Relaxed structures from a DFT study of Sn at the coincidence interface of Al(111) with Al2-terminated α-Al2O3(0001)

They can include metastable forms and reference structures, such as a clean host or a free molecule. Learned potentials proposed many of the starting structures, and made any amorphous part.

A periodic cell (255 Al and 1 Sn atoms), relaxed in r2SCAN:
256
Lattice="15.9786 0 0 0 15.9786 0 0 0 15.9786" pbc="T T T"
Al 3.994 0 0.001
Al 7.991 0 0
Sn 11.982 0 0.001
Al 15.975 0 0.001
Al 1.998 1.998 0.001
Al 5.99 1.998 0.001
Al 9.923 2.06 0
Al 14.042 2.06 0.001
Al 0.019 4.015 0
Al 3.994 3.996 0.001
Al 7.968 4.015 0
Al 11.983 3.993 0.001
Al 2.003 5.999 0.001
Al 5.984 5.999 0.001
Al 9.985 5.994 0.001
Al 13.981 5.994 0.001
Al 0 7.989 0.001
Al 3.994 7.99 0.001
Al 7.987 7.99 0.001
Al 11.983 7.99 0
Al 2.003 9.98 0
Al 5.984 9.98 0
Al 9.985 9.985 0
Al 13.981 9.985 0
Al 0.019 11.964 0.001
Al 3.994 11.984 0
Al 7.968 11.964 0.001
Al 11.983 11.987 0
Al 9.924 13.919 0
Al 14.043 13.919 0.001
Al 1.998 13.981 0
Al 5.99 13.981 0
Al 1.998 0.001 1.999
Al 5.99 0.001 1.998
Al 0.014 2.009 2.01
Al 3.994 1.998 1.998
Al 7.973 2.01 2.01
Al 2.002 4 2.001
Al 5.985 4 2.001
Al 9.976 4.011 2.01
Al 13.991 4.011 2.01
Al 0.003 5.999 2.001
Al 3.994 5.995 2
Al 7.984 5.999 2.001
Al 11.983 5.995 2
Al 2 7.99 2
Al 5.988 7.99 2
Al 9.985 7.99 1.999
Al 13.981 7.99 1.999
Al 0.004 9.98 2.001
Al 3.994 9.985 1.999
Al 7.984 9.98 2
Al 11.983 9.986 1.999
Al 2.003 11.98 2
Al 5.985 11.98 2
Al 9.975 11.968 2.009
Al 13.992 11.968 2.009
Al 0.016 13.97 2.009
Al 3.994 13.981 1.999
Al 7.972 13.971 2.008
Al 9.924 0 2.06
Al 14.043 0 2.061
Al 11.984 2.059 2.06
Al 11.983 13.92 2.059
Al 0.019 0 4.016
Al 3.994 0.001 3.996
Al 7.968 0 4.015
Al 11.983 0.001 3.993
Al 2.002 2 4
Al 5.986 2 4
Al 9.976 2.01 4.011
Al 13.991 2.01 4.012
Al 0.004 4.001 4.001
Al 3.994 3.998 3.998
Al 7.983 4.001 4.001
Al 11.983 4.016 4.016
Al 1.998 5.994 3.998
Al 5.99 5.994 3.997
Al 9.983 5.999 4
Al 13.983 5.999 4.001
Al 0.002 7.99 3.998
Al 3.994 7.989 3.997
Al 7.986 7.99 3.998
Al 11.983 7.989 3.996
Al 1.999 9.985 3.997
Al 5.989 9.985 3.997
Al 9.984 9.981 4
Al 13.983 9.981 4
Al 0.004 11.979 4
Al 3.994 11.982 3.997
Al 7.984 11.979 4
Al 11.983 11.963 4.016
Al 2.002 13.979 4
Al 5.985 13.979 3.999
Al 9.975 13.971 4.012
Al 13.992 13.97 4.012
Al 2.003 0.001 5.999
Al 5.985 0.001 5.999
Al 9.985 0.001 5.994
Al 13.981 0.001 5.995
Al 0.003 2.001 5.999
Al 3.994 1.999 5.995
Al 7.984 2.001 5.999
Al 11.983 1.999 5.995
Al 1.998 3.997 5.995
Al 5.99 3.997 5.994
Al 9.983 4 5.999
Al 13.983 4 5.999
Al 0.001 5.994 5.995
Al 3.994 5.993 5.994
Al 7.987 5.994 5.994
Al 11.983 5.998 5.999
Al 1.998 7.989 5.994
Al 5.99 7.99 5.994
Al 9.984 7.99 5.995
Al 13.982 7.99 5.995
Al 0.001 9.986 5.994
Al 3.994 9.986 5.994
Al 7.987 9.986 5.994
Al 11.983 9.98 5.999
Al 1.999 11.983 5.995
Al 5.989 11.983 5.995
Al 9.984 11.979 5.999
Al 13.983 11.979 5.999
Al 0.004 13.979 5.999
Al 3.994 13.98 5.995
Al 7.984 13.979 5.999
Al 11.983 13.98 5.994
Al 0 0 7.99
Al 3.994 0 7.99
Al 7.987 0 7.99
Al 11.983 0 7.99
Al 1.999 1.999 7.99
Al 5.988 1.999 7.99
Al 9.985 1.999 7.99
Al 13.981 1.999 7.99
Al 0.002 3.997 7.99
Al 3.994 3.996 7.99
Al 7.986 3.997 7.99
Al 11.983 3.996 7.99
Al 1.998 5.994 7.99
Al 5.99 5.994 7.99
Al 9.984 5.995 7.99
Al 13.982 5.995 7.99
Al 0 7.989 7.99
Al 3.994 7.989 7.99
Al 7.987 7.989 7.99
Al 11.983 7.99 7.99
Al 1.998 9.985 7.99
Al 5.99 9.985 7.99
Al 9.984 9.984 7.99
Al 13.982 9.984 7.99
Al 0.002 11.982 7.99
Al 3.994 11.982 7.99
Al 7.986 11.982 7.99
Al 11.983 11.983 7.99
Al 1.999 13.98 7.99
Al 5.988 13.98 7.99
Al 9.985 13.98 7.99
Al 13.981 13.98 7.99
Al 2.003 0 9.981
Al 5.985 0 9.981
Al 9.985 0 9.986
Al 13.981 0 9.986
Al 0.003 2 9.981
Al 3.994 1.999 9.985
Al 7.984 2 9.981
Al 11.983 1.999 9.986
Al 1.998 3.997 9.985
Al 5.989 3.996 9.985
Al 9.983 3.999 9.981
Al 13.983 3.999 9.981
Al 0.001 5.994 9.986
Al 3.994 5.993 9.986
Al 7.987 5.994 9.986
Al 11.983 5.999 9.98
Al 1.998 7.989 9.986
Al 5.99 7.989 9.986
Al 9.984 7.989 9.984
Al 13.982 7.989 9.985
Al 0.001 9.985 9.985
Al 3.994 9.986 9.986
Al 7.987 9.985 9.985
Al 11.983 9.981 9.981
Al 1.998 11.982 9.985
Al 5.99 11.982 9.985
Al 9.983 11.979 9.981
Al 13.983 11.979 9.981
Al 0.003 13.978 9.981
Al 3.994 13.98 9.985
Al 7.984 13.978 9.981
Al 11.983 13.98 9.985
Al 0.019 0 11.965
Al 3.994 0 11.984
Al 7.968 0.001 11.964
Al 11.983 0 11.987
Al 2.002 2 11.98
Al 5.985 2 11.98
Al 9.975 2.008 11.968
Al 13.991 2.008 11.969
Al 0.004 4 11.98
Al 3.994 3.997 11.982
Al 7.983 4 11.979
Al 11.983 4.016 11.964
Al 1.998 5.994 11.983
Al 5.989 5.994 11.983
Al 9.983 5.998 11.98
Al 13.983 5.998 11.98
Al 0.002 7.989 11.982
Al 3.994 7.99 11.983
Al 7.985 7.989 11.982
Al 11.983 7.99 11.983
Al 1.998 9.985 11.982
Al 5.99 9.985 11.982
Al 9.983 9.98 11.979
Al 13.983 9.98 11.979
Al 0.004 11.978 11.979
Al 3.994 11.981 11.981
Al 7.983 11.978 11.978
Al 11.983 11.964 11.964
Al 2.002 13.979 11.98
Al 5.985 13.979 11.979
Al 9.975 13.969 11.968
Al 13.991 13.969 11.969
Al 9.924 0 13.919
Al 14.042 0 13.92
Al 11.982 2.059 13.92
Al 11.983 13.92 13.92
Al 1.997 0 13.981
Al 5.99 0 13.981
Al 0.015 2.008 13.971
Al 3.994 1.998 13.981
Al 7.972 2.008 13.971
Al 2.002 3.999 13.979
Al 5.985 3.999 13.98
Al 9.975 4.012 13.971
Al 13.991 4.011 13.971
Al 0.003 5.998 13.979
Al 3.994 5.994 13.98
Al 7.984 5.999 13.979
Al 11.983 5.993 13.981
Al 1.999 7.989 13.98
Al 5.988 7.989 13.98
Al 9.985 7.989 13.981
Al 13.981 7.989 13.981
Al 0.003 9.98 13.979
Al 3.994 9.984 13.98
Al 7.984 9.98 13.979
Al 11.983 9.985 13.98
Al 2.002 11.979 13.979
Al 5.985 11.979 13.979
Al 9.975 11.968 13.969
Al 13.991 11.968 13.97
Al 0.014 13.969 13.97
Al 3.994 13.981 13.981
Al 7.973 13.97 13.97

A periodic cell (256 Al and 1 Sn atoms), relaxed in r2SCAN:
257
Lattice="15.9786 0 0 0 15.9786 0 0 0 15.9786" pbc="T T T"
Al 1.995 1.998 0.05
Al 9.942 1.997 0.021
Al 3.979 4.042 0.038
Al 7.981 4.008 0.019
Al 11.935 4.014 0.024
Al 15.965 4.053 0.046
Al 5.98 6.009 0.016
Al 9.961 6.007 0.014
Al 13.95 6.021 0.028
Al 3.974 8.004 0.015
Al 7.968 7.997 0.008
Al 11.959 8 0.01
Al 15.959 8.007 0.017
Al 1.977 9.985 0.005
Al 5.971 9.986 0.011
Al 9.963 9.987 0.006
Al 13.96 9.986 0.008
Al 3.974 11.969 0.013
Al 7.968 11.976 0.007
Al 11.958 11.973 0.008
Al 15.96 11.966 0.016
Al 5.98 13.964 0.014
Al 9.961 13.967 0.011
Al 13.95 13.95 0.027
Al 3.977 15.934 0.035
Al 15.968 15.924 0.045
Al 7.981 15.966 0.016
Al 11.934 15.961 0.022
Al 6.061 1.997 0.088
Al 13.872 1.997 0.068
Al 3.988 1.998 2.005
Al 7.988 1.997 2.032
Al 11.939 1.997 2.021
Al 15.946 1.998 1.995
Al 1.979 4.002 2.014
Al 5.978 4.01 2.014
Al 9.963 4.004 2.009
Al 13.952 4.007 2.01
Al 3.974 6.008 2.011
Al 7.968 6.001 2.004
Al 11.959 6.003 2.007
Al 15.959 6.01 2.014
Al 1.977 7.991 1.998
Al 5.97 7.997 2.004
Al 9.964 7.996 2.003
Al 13.959 8 2.007
Al 3.973 9.986 2.003
Al 7.969 9.986 2.002
Al 11.96 9.987 2.002
Al 15.959 9.986 2.005
Al 1.977 11.982 1.996
Al 5.973 11.975 2.003
Al 9.964 11.977 2
Al 13.958 11.971 2.006
Al 3.974 13.964 2.009
Al 7.968 13.971 2.002
Al 11.958 13.969 2.004
Al 15.96 13.962 2.012
Al 1.979 15.973 2.013
Al 5.977 15.963 2.013
Al 9.962 15.968 2.007
Al 13.952 15.965 2.008
Al 1.975 1.996 3.992
Al 5.977 1.996 3.992
Al 9.967 1.996 3.992
Al 13.953 1.996 3.992
Al 3.978 3.997 3.992
Al 7.97 4.005 3.993
Al 11.959 4.003 3.993
Al 15.954 3.995 3.992
Al 1.977 5.998 3.992
Al 5.971 6.004 3.993
Al 9.963 5.999 3.994
Al 13.96 6.001 3.993
Al 3.973 7.996 3.993
Al 7.969 7.995 3.994
Al 11.959 7.995 3.994
Al 15.959 7.997 3.993
Al 1.977 9.985 3.992
Al 5.971 9.985 3.992
Al 9.965 9.985 3.992
Al 13.959 9.985 3.992
Al 3.973 11.974 3.992
Al 7.969 11.976 3.991
Al 11.959 11.975 3.991
Al 15.959 11.973 3.992
Al 1.977 13.972 3.992
Al 5.971 13.967 3.992
Al 9.963 13.971 3.99
Al 13.96 13.969 3.992
Al 3.978 15.974 3.993
Al 7.97 15.965 3.991
Al 11.959 15.968 3.991
Al 15.954 15.975 3.993
Al 3.988 1.994 5.98
Al 7.988 1.995 5.953
Al 11.939 1.995 5.963
Al 15.946 1.993 5.989
Al 1.979 3.998 5.971
Al 5.977 4.008 5.972
Al 9.962 4.003 5.978
Al 13.952 4.005 5.976
Al 3.974 6.006 5.976
Al 7.968 6 5.983
Al 11.958 6.001 5.98
Al 15.96 6.008 5.973
Al 1.977 7.989 5.988
Al 5.973 7.995 5.982
Al 9.964 7.993 5.984
Al 13.958 7.999 5.978
Al 3.973 9.985 5.981
Al 7.969 9.984 5.983
Al 11.959 9.984 5.982
Al 15.959 9.985 5.98
Al 1.977 11.979 5.986
Al 5.97 11.974 5.981
Al 9.964 11.974 5.981
Al 13.959 11.971 5.978
Al 3.974 13.963 5.974
Al 7.968 13.969 5.98
Al 11.959 13.968 5.978
Al 15.959 13.961 5.971
Al 1.978 15.968 5.97
Al 5.978 15.961 5.97
Al 9.963 15.966 5.976
Al 13.952 15.964 5.974
Al 1.994 1.994 7.935
Al 6.061 1.995 7.897
Al 13.872 1.995 7.916
Al 3.977 4.037 7.95
Al 15.968 4.046 7.94
Al 3.979 15.928 7.946
Al 15.965 15.918 7.938
Al 9.942 1.994 7.964
Al 7.981 4.005 7.969
Al 11.934 4.01 7.962
Al 1.982 5.986 7.992
Al 5.979 6.006 7.971
Al 9.961 6.003 7.974
Al 13.95 6.02 7.957
Al 3.974 8.002 7.971
Al 7.968 7.995 7.978
Al 11.958 7.997 7.977
Al 15.96 8.005 7.969
Al 1.977 9.985 7.979
Al 5.971 9.984 7.974
Al 9.963 9.983 7.979
Al 13.96 9.985 7.976
Al 3.974 11.967 7.97
Al 7.968 11.973 7.976
Al 11.959 11.97 7.975
Al 15.959 11.963 7.968
Al 13.95 13.949 7.956
Al 1.982 13.982 7.989
Al 5.98 13.961 7.969
Al 9.961 13.964 7.971
Al 7.981 15.963 7.966
Al 11.935 15.956 7.961
Al 15.86 1.995 9.649
Al 4.136 1.993 9.683
Al 11.884 1.994 9.918
Al 13.923 4.071 9.906
Al 3.977 6.028 9.941
Al 15.968 6.038 9.931
Al 3.979 13.939 9.935
Al 15.965 13.931 9.925
Al 6.017 15.941 9.948
Al 13.922 15.896 9.903
Al 7.965 1.993 9.981
Al 6.016 4.025 9.953
Al 9.946 4.004 9.973
Al 7.981 6.009 9.973
Al 11.934 6.015 9.968
Al 1.979 8.006 9.98
Al 5.977 8.005 9.97
Al 9.962 8 9.975
Al 13.952 8.001 9.972
Al 3.978 9.986 9.981
Al 7.97 9.984 9.972
Al 11.959 9.984 9.975
Al 15.953 9.986 9.982
Al 1.979 11.963 9.975
Al 5.978 11.963 9.968
Al 9.963 11.969 9.973
Al 13.952 11.967 9.971
Al 7.981 13.958 9.97
Al 11.935 13.954 9.963
Al 9.946 15.963 9.97
Al 1.99 0.078 10.064
Al 1.991 3.907 10.07
Al 0.828 1.996 11.982
Al 3.182 1.996 11.982
Al 5.939 1.996 11.982
Al 9.96 1.996 11.982
Sn 13.926 1.996 11.982
Al 7.965 3.996 11.984
Al 11.884 4.06 11.983
Al 4.136 4.295 11.985
Al 15.86 4.328 11.983
Al 1.995 6.043 11.984
Al 9.942 6.014 11.983
Al 6.061 6.08 11.983
Al 13.872 6.061 11.983
Al 3.988 7.997 11.984
Al 7.988 8.025 11.982
Al 11.939 8.014 11.983
Al 15.946 7.988 11.984
Al 1.975 9.985 11.982
Al 5.977 9.985 11.982
Al 9.967 9.985 11.982
Al 13.953 9.985 11.982
Al 7.988 11.946 11.981
Al 3.988 11.973 11.98
Al 11.939 11.957 11.98
Al 15.946 11.982 11.979
Al 1.995 13.928 11.98
Al 6.061 13.89 11.98
Al 13.872 13.909 11.98
Al 9.942 13.957 11.98
Al 15.86 15.642 11.98
Al 4.137 15.676 11.979
Al 11.884 15.911 11.98
Al 7.965 15.974 11.979
Al 1.992 0.085 13.892
Al 1.99 3.913 13.899
Al 7.965 1.998 13.982
Al 11.884 1.997 14.045
Al 6.017 4.029 14.015
Al 9.946 4.008 13.993
Al 3.979 6.031 14.028
Al 7.981 6.012 13.993
Al 11.935 6.017 14
Al 15.965 6.039 14.038
Al 1.978 8.007 13.988
Al 5.978 8.007 13.995
Al 9.963 8.002 13.99
Al 13.952 8.003 13.992
Al 3.978 9.985 13.983
Al 7.97 9.986 13.991
Al 11.959 9.986 13.989
Al 15.954 9.985 13.981
Al 1.979 11.964 13.984
Al 5.977 11.965 13.994
Al 9.962 11.97 13.988
Al 13.953 11.969 13.991
Al 3.977 13.943 14.022
Al 15.968 13.933 14.032
Al 7.981 13.961 13.99
Al 11.934 13.955 13.995
Al 6.016 15.945 14.011
Al 9.946 15.966 13.99
Al 13.922 4.074 14.06
Al 13.923 15.899 14.057
Al 4.137 1.998 14.28
Al 15.86 1.997 14.314
Al 1.982 5.989 15.974
Al 1.982 13.985 15.971

A periodic cell (111 Al, 48 O and 1 Sn atoms), relaxed in r2SCAN with the first 32 atoms held:
160
Lattice="8.4746 4.8928 0 -8.4746 4.8928 0 0 0 24.939" pbc="T T T"
Al 4.231 2.443 0.05
Al -0.007 4.89 0.05
Al 8.468 4.89 0.05
Al 4.231 7.336 0.05
O -1.29 0.753 21.197
O -5.527 3.199 21.197
O -2.948 3.177 21.197
O 2.947 3.199 21.197
O -0.02 3.4 21.197
O -7.185 5.623 21.197
O -1.29 5.646 21.197
O 1.29 5.623 21.197
O -4.257 5.847 21.197
O 4.218 5.847 21.197
O -2.948 8.069 21.197
O -0.02 8.293 21.197
Al 1.406 2.443 21.982
Al -2.832 4.89 21.982
Al 5.643 4.89 21.982
Al 1.406 7.336 21.982
Al 4.231 2.443 22.5
Al -0.007 4.89 22.5
Al 8.468 4.89 22.5
Al 4.231 7.336 22.5
Al 1.406 2.443 24.58
Al -2.832 4.89 24.58
Al 5.643 4.89 24.58
Al 1.406 7.336 24.58
Al -1.419 2.443 24.854
Al -5.656 4.89 24.854
Al 2.818 4.89 24.854
Al -1.419 7.336 24.854
Al 2.788 1.637 2.223
Al 0.009 1.663 2.225
Al -4.228 4.109 2.224
Al -1.45 4.083 2.222
Al 1.422 4.059 2.228
Al 4.247 4.109 2.226
Al 7.025 4.084 2.224
Al -2.815 6.505 2.227
Al 2.788 6.531 2.222
Al 5.66 6.505 2.228
Al 0.011 6.555 2.225
Al 1.423 8.952 2.227
Al -1.414 0.831 4.525
Al 1.403 0.826 4.521
Al -5.652 3.28 4.524
Al -2.83 3.27 4.519
Al -0.012 3.275 4.518
Al 2.823 3.281 4.529
Al 5.644 3.268 4.522
Al -4.251 5.722 4.517
Al -1.413 5.726 4.523
Al 1.411 5.719 4.521
Al 4.226 5.72 4.521
Al -0.011 8.167 4.523
Al -0.006 0.025 6.833
Al -4.239 2.47 6.821
Al -1.416 2.468 6.809
Al 1.403 2.472 6.828
Al 4.236 2.468 6.83
Al -5.661 4.921 6.805
Al -2.827 4.916 6.817
Al 0.01 4.924 6.817
Al 2.828 4.918 6.824
Al 5.649 4.909 6.822
Al -1.413 7.358 6.818
Al 1.418 7.363 6.831
Al -2.832 1.635 9.108
Al -0.024 1.656 9.141
Al 2.802 1.666 9.122
Al -7.073 4.118 9.136
Al -4.279 4.116 9.088
Al -1.378 4.122 9.085
Al 1.417 4.117 9.142
Al 4.233 4.088 9.132
Al 7.057 4.09 9.131
Al -2.827 6.544 9.136
Al 0.009 6.553 9.125
Al 2.837 6.555 9.161
Al 2.794 3.313 11.447
Al -4.301 5.771 11.408
Al -1.396 5.853 11.441
Al -0.005 8.161 11.43
Al -1.434 0.828 11.452
Al 1.442 0.855 11.456
Al 0.076 3.22 11.46
Al -5.75 3.319 11.472
Al 5.686 3.31 11.458
Sn -2.77 3.4 11.539
Al 4.216 5.644 11.463
Al 1.446 5.75 11.459
Al 4.231 2.449 13.499
Al -0.018 4.891 13.494
Al 4.13 7.294 13.524
Al -0.004 9.78 13.502
Al -5.661 4.885 13.836
Al 2.802 4.864 13.84
Al -1.421 7.333 13.841
Al -1.389 2.41 13.892
O -0.001 1.486 14.811
O -4.254 3.931 14.786
O 4.225 3.935 14.791
O -1.307 4.128 14.785
O 1.287 4.136 14.792
O -0.014 6.382 14.79
O -5.54 6.581 14.785
O -2.947 6.582 14.783
O 2.918 6.568 14.809
O 5.521 6.586 14.775
O -1.303 9.029 14.787
O 1.288 9.03 14.791
Al -2.837 4.882 15.548
Al 5.64 4.886 15.547
Al 1.415 2.44 15.562
Al 1.394 7.333 15.56
Al -0.007 4.885 16.111
Al -4.242 7.33 16.109
Al 4.23 7.335 16.122
Al -0.005 9.778 16.116
O 1.405 0.948 16.933
O 0.115 3.189 16.931
O 2.7 3.182 16.928
O -2.834 3.393 16.926
O 5.64 3.394 16.925
O -4.122 5.633 16.925
O -1.54 5.628 16.926
O 4.353 5.636 16.927
O 6.935 5.631 16.926
O 1.398 5.84 16.933
O 0.114 8.081 16.929
O 2.698 8.076 16.932
Al -1.418 2.44 17.712
Al -5.656 4.886 17.711
Al 2.817 4.887 17.709
Al -1.421 7.332 17.708
Al 1.406 2.44 18.221
Al -2.831 4.888 18.216
Al 5.643 4.887 18.216
Al 1.406 7.333 18.222
O -2.71 1.692 19.061
O -0.126 1.698 19.062
O -1.423 3.934 19.061
O -6.947 4.138 19.063
O -4.362 4.145 19.061
O 1.528 4.138 19.062
O 4.112 4.145 19.06
O -5.659 6.38 19.062
O 2.815 6.38 19.062
O -2.71 6.585 19.06
O -0.126 6.591 19.062
O -1.423 8.827 19.06
Al 4.231 2.442 19.837
Al -0.007 4.888 19.837
Al 4.231 7.335 19.837
Al -0.007 9.78 19.838
Al -1.419 2.443 20.368
Al -5.657 4.889 20.368
Al 2.818 4.889 20.367
Al -1.419 7.335 20.367

A periodic cell (111 Al, 48 O and 1 Sn atoms), relaxed in r2SCAN with the first 32 atoms held:
160
Lattice="8.4746 4.8928 0 -8.4746 4.8928 0 0 0 24.939" pbc="T T T"
Al 4.231 2.443 0.05
Al -0.007 4.89 0.05
Al 8.468 4.89 0.05
Al 4.231 7.336 0.05
O -1.29 0.753 21.197
O -5.527 3.199 21.197
O -2.948 3.177 21.197
O 2.947 3.199 21.197
O -0.02 3.4 21.197
O -7.185 5.623 21.197
O -1.29 5.646 21.197
O 1.29 5.623 21.197
O -4.257 5.847 21.197
O 4.218 5.847 21.197
O -2.948 8.069 21.197
O -0.02 8.293 21.197
Al 1.406 2.443 21.982
Al -2.832 4.89 21.982
Al 5.643 4.89 21.982
Al 1.406 7.336 21.982
Al 4.231 2.443 22.5
Al -0.007 4.89 22.5
Al 8.468 4.89 22.5
Al 4.231 7.336 22.5
Al 1.406 2.443 24.58
Al -2.832 4.89 24.58
Al 5.643 4.89 24.58
Al 1.406 7.336 24.58
Al -1.419 2.443 24.854
Al -5.656 4.89 24.854
Al 2.818 4.89 24.854
Al -1.419 7.336 24.854
Al 2.792 1.625 2.219
Al 0.012 1.653 2.22
Al 1.425 4.049 2.221
Al -4.229 4.101 2.221
Al -1.451 4.074 2.218
Al 4.253 4.1 2.224
Al 7.027 4.071 2.219
Al -2.814 6.495 2.228
Al 0.012 6.54 2.221
Al 2.79 6.519 2.225
Al 5.66 6.494 2.221
Al 1.425 8.938 2.221
Al -2.839 3.259 4.507
Al -0.009 3.258 4.506
Al 2.839 3.267 4.511
Al -7.062 5.697 4.508
Al -4.25 5.707 4.523
Al -1.413 5.702 4.527
Al 1.412 5.693 4.524
Al 4.233 5.705 4.522
Al 7.061 5.706 4.511
Al -2.823 8.148 4.525
Al -0.008 8.133 4.504
Al 2.821 8.155 4.528
Al -4.248 2.452 6.831
Al -1.449 2.464 6.757
Al 1.455 2.462 6.771
Al -5.657 4.894 6.831
Al -2.836 4.892 6.828
Al 0.003 4.877 6.841
Al 2.841 4.894 6.818
Al 5.664 4.893 6.839
Al -4.22 7.345 6.832
Al -1.408 7.317 6.818
Al 1.413 7.315 6.828
Al 0.004 9.735 6.766
Al -4.24 4.066 9.145
Al 4.234 4.067 9.146
Al -0.005 6.514 9.148
Sn -0.006 1.607 9.157
Al -1.441 4.13 9.153
Al 1.446 4.136 9.151
Al -5.57 6.517 9.157
Al -2.824 6.517 9.15
Al 2.825 6.514 9.153
Al 5.573 6.522 9.158
Al -1.445 8.895 9.153
Al 1.45 8.902 9.15
Al -0.001 3.231 11.53
Al -2.776 3.278 11.458
Al 2.772 3.283 11.455
Al -4.211 5.646 11.466
Al 4.2 5.646 11.467
Al -6.952 5.713 11.535
Al -1.444 5.744 11.47
Al 1.437 5.736 11.471
Al 6.937 5.711 11.54
Al -0.005 8.126 11.458
Al -2.803 8.157 11.46
Al 2.8 8.165 11.461
Al -0.004 0.006 13.511
Al 4.221 2.445 13.504
Al -0.014 4.905 13.522
Al 4.241 7.333 13.503
Al -1.421 7.343 13.847
Al -1.414 2.451 13.859
Al -5.658 4.884 13.863
Al 2.814 4.894 13.851
O -0.007 1.498 14.797
O -2.946 1.702 14.796
O -4.246 3.945 14.79
O 4.227 3.945 14.788
O -1.304 4.144 14.801
O 1.293 4.149 14.797
O -0.01 6.393 14.795
O -5.538 6.587 14.793
O -2.947 6.593 14.789
O 2.936 6.588 14.791
O -1.301 9.033 14.794
O 1.292 9.035 14.798
Al 1.408 2.447 15.557
Al -2.833 4.896 15.556
Al 5.643 4.892 15.553
Al 1.407 7.337 15.557
Al 4.231 2.446 16.114
Al -0.007 4.891 16.122
Al 8.469 4.89 16.118
Al 4.231 7.338 16.115
O 1.404 0.953 16.931
O 0.116 3.193 16.932
O 2.7 3.188 16.93
O -2.836 3.4 16.931
O 5.64 3.4 16.929
O -4.121 5.641 16.929
O -1.538 5.636 16.932
O 4.352 5.639 16.929
O 6.936 5.635 16.93
O 1.403 5.847 16.931
O 0.116 8.086 16.933
O 2.7 8.081 16.93
Al -1.42 2.445 17.71
Al -5.656 4.891 17.71
Al 2.819 4.891 17.71
Al -1.42 7.339 17.711
Al 1.406 2.444 18.22
Al -2.831 4.891 18.22
Al 5.643 4.891 18.218
Al 1.406 7.337 18.221
O -2.71 1.695 19.062
O -0.125 1.701 19.063
O -1.423 3.936 19.062
O -6.947 4.141 19.063
O -4.362 4.148 19.062
O 1.528 4.141 19.062
O 4.112 4.148 19.062
O -5.66 6.383 19.062
O 2.815 6.383 19.062
O -2.71 6.588 19.062
O -0.125 6.594 19.063
O -1.424 8.829 19.062
Al 4.231 2.444 19.837
Al -0.007 4.89 19.837
Al 8.468 4.89 19.837
Al 4.231 7.337 19.837
Al -1.419 2.444 20.367
Al -5.656 4.89 20.367
Al 2.818 4.89 20.367
Al -1.419 7.336 20.367
